Relaxed surfaces of GeFeCo2 (Fm-3m)

Miller indices refer to the conventional cell with roughly a = 5.7 Å. A slab's termination, or an adsorbate's site, needn't be the most stable one. Unless it was free, the lattice is the bulk crystal's, which may come from another functional.

A (110) slab with H added as an adsorbate (Co20Fe10Ge10H, net moment 54.1 μB), relaxed in RPBE with the first 24 atoms held:
41
Lattice="4.0968 5.7937 0 -4.0968 5.7937 0 0 0 22.3336" pbc="T T F"
Ge 0 0 5.686
Ge 0 5.794 5.686
Fe 0 2.897 5.852
Fe 0 8.691 5.852
Co -2.048 4.385 5.954
Co 2.048 4.385 5.954
Co -2.048 7.202 5.954
Co 2.048 7.202 5.954
Co 0 1.445 7.885
Ge -2.048 2.897 7.862
Ge 2.048 2.897 7.862
Co 0 4.349 7.885
Fe -2.048 5.794 7.885
Fe 2.048 5.794 7.885
Co 0 7.238 7.885
Co 0 10.143 7.885
Ge 0 0 9.917
Fe 0 2.897 9.917
Co -2.048 4.324 9.917
Co 2.048 4.324 9.917
Ge 0 5.794 9.917
Co -2.048 7.263 9.917
Co 2.048 7.263 9.917
Fe 0 8.691 9.917
Ge 2.048 2.897 11.936
Fe -2.048 5.799 11.95
Fe 2.048 5.788 11.95
Co 0 1.448 11.953
Ge -2.048 2.897 11.97
Co 0 4.346 11.953
Co 0 7.242 11.953
Co 0 10.139 11.953
Co 2.048 4.349 13.884
Co -2.048 4.379 13.875
Co -2.048 7.238 13.884
Co 2.048 7.208 13.875
Fe -0.01 2.897 14.023
Fe 0.01 8.691 14.023
Ge 0 0 14.136
Ge 0 5.794 14.136
H 2.048 2.897 14.843

A (110) slab with H added as an adsorbate (Co20Fe10Ge10H, net moment 54 μB), relaxed in RPBE with the first 24 atoms held:
41
Lattice="4.0968 5.7937 0 -4.0968 5.7937 0 0 0 22.3336" pbc="T T F"
Ge 0 0 5.686
Ge 0 5.794 5.686
Fe 0 2.897 5.852
Fe 0 8.691 5.852
Co -2.048 4.385 5.954
Co 2.048 4.385 5.954
Co -2.048 7.202 5.954
Co 2.048 7.202 5.954
Co 0 1.445 7.885
Ge -2.048 2.897 7.862
Ge 2.048 2.897 7.862
Co 0 4.349 7.885
Fe -2.048 5.794 7.885
Fe 2.048 5.794 7.885
Co 0 7.238 7.885
Co 0 10.143 7.885
Ge 0 0 9.917
Fe 0 2.897 9.917
Co -2.048 4.324 9.917
Co 2.048 4.324 9.917
Ge 0 5.794 9.917
Co -2.048 7.263 9.917
Co 2.048 7.263 9.917
Fe 0 8.691 9.917
Co -0.005 1.446 11.949
Ge 2.048 2.897 11.936
Co -0.005 4.347 11.949
Ge -2.046 2.897 11.971
Fe -2.05 5.807 11.955
Fe 2.047 5.78 11.955
Co -0.001 7.241 11.95
Co -0.001 10.141 11.95
Co 2.042 4.333 13.891
Co -2.052 4.387 13.873
Co 2.044 7.2 13.873
Co -2.055 7.255 13.891
Fe -0.02 2.897 14.024
Fe 0.03 8.691 14.006
Ge -0.007 5.799 14.128
Ge 4.09 5.789 14.128
H 1.712 2.897 14.845

A (110) slab with Cl added as an adsorbate (ClCo20Fe10Ge10, net moment 54.3 μB), relaxed in RPBE with the first 24 atoms held:
41
Lattice="4.0968 5.7937 0 -4.0968 5.7937 0 0 0 22.3336" pbc="T T F"
Ge 0 0 5.686
Ge 0 5.794 5.686
Fe 0 2.897 5.852
Fe 0 8.691 5.852
Co -2.048 4.385 5.954
Co 2.048 4.385 5.954
Co -2.048 7.202 5.954
Co 2.048 7.202 5.954
Co 0 1.445 7.885
Ge -2.048 2.897 7.862
Ge 2.048 2.897 7.862
Co 0 4.349 7.885
Fe -2.048 5.794 7.885
Fe 2.048 5.794 7.885
Co 0 7.238 7.885
Co 0 10.143 7.885
Ge 0 0 9.917
Fe 0 2.897 9.917
Co -2.048 4.324 9.917
Co 2.048 4.324 9.917
Ge 0 5.794 9.917
Co -2.048 7.263 9.917
Co 2.048 7.263 9.917
Fe 0 8.691 9.917
Ge -2.048 2.897 11.945
Ge 2.048 2.897 11.946
Fe -2.048 5.798 11.95
Fe 2.048 5.789 11.95
Co 0.009 1.454 11.959
Co 0.009 4.34 11.959
Co -0.009 7.248 11.959
Co -0.009 10.134 11.959
Co -2.048 4.353 13.857
Co 2.048 4.377 13.873
Co -2.048 7.211 13.873
Co 2.048 7.235 13.857
Ge 0 0 14.093
Fe -0.042 2.897 14.052
Ge 0 5.794 14.093
Fe 0.042 8.691 14.052
Cl 2.048 2.896 15.756

A (110) slab with Cl added as an adsorbate (ClCo20Fe10Ge10, net moment 54.2 μB), relaxed in RPBE with the first 24 atoms held:
41
Lattice="4.0968 5.7937 0 -4.0968 5.7937 0 0 0 22.3336" pbc="T T F"
Ge 0 0 5.686
Ge 0 5.794 5.686
Fe 0 2.897 5.852
Fe 0 8.691 5.852
Co -2.048 4.385 5.954
Co 2.048 4.385 5.954
Co -2.048 7.202 5.954
Co 2.048 7.202 5.954
Co 0 1.445 7.885
Ge -2.048 2.897 7.862
Ge 2.048 2.897 7.862
Co 0 4.349 7.885
Fe -2.048 5.794 7.885
Fe 2.048 5.794 7.885
Co 0 7.238 7.885
Co 0 10.143 7.885
Ge 0 0 9.917
Fe 0 2.897 9.917
Co -2.048 4.324 9.917
Co 2.048 4.324 9.917
Ge 0 5.794 9.917
Co -2.048 7.263 9.917
Co 2.048 7.263 9.917
Fe 0 8.691 9.917
Ge -2.037 2.897 11.947
Ge 2.044 2.897 11.95
Co -0.008 7.246 11.95
Co -0.008 10.135 11.95
Co 0.009 1.452 11.963
Co 0.009 4.342 11.963
Fe -2.047 5.806 11.957
Fe 2.05 5.781 11.957
Co -2.041 4.361 13.857
Co 2.063 4.353 13.889
Co -2.034 7.234 13.889
Co 2.056 7.226 13.857
Fe 0.065 8.691 13.998
Fe -0.05 2.897 14.076
Ge 0.003 5.811 14.091
Ge 0.003 11.57 14.091
Cl 1.697 2.897 15.779
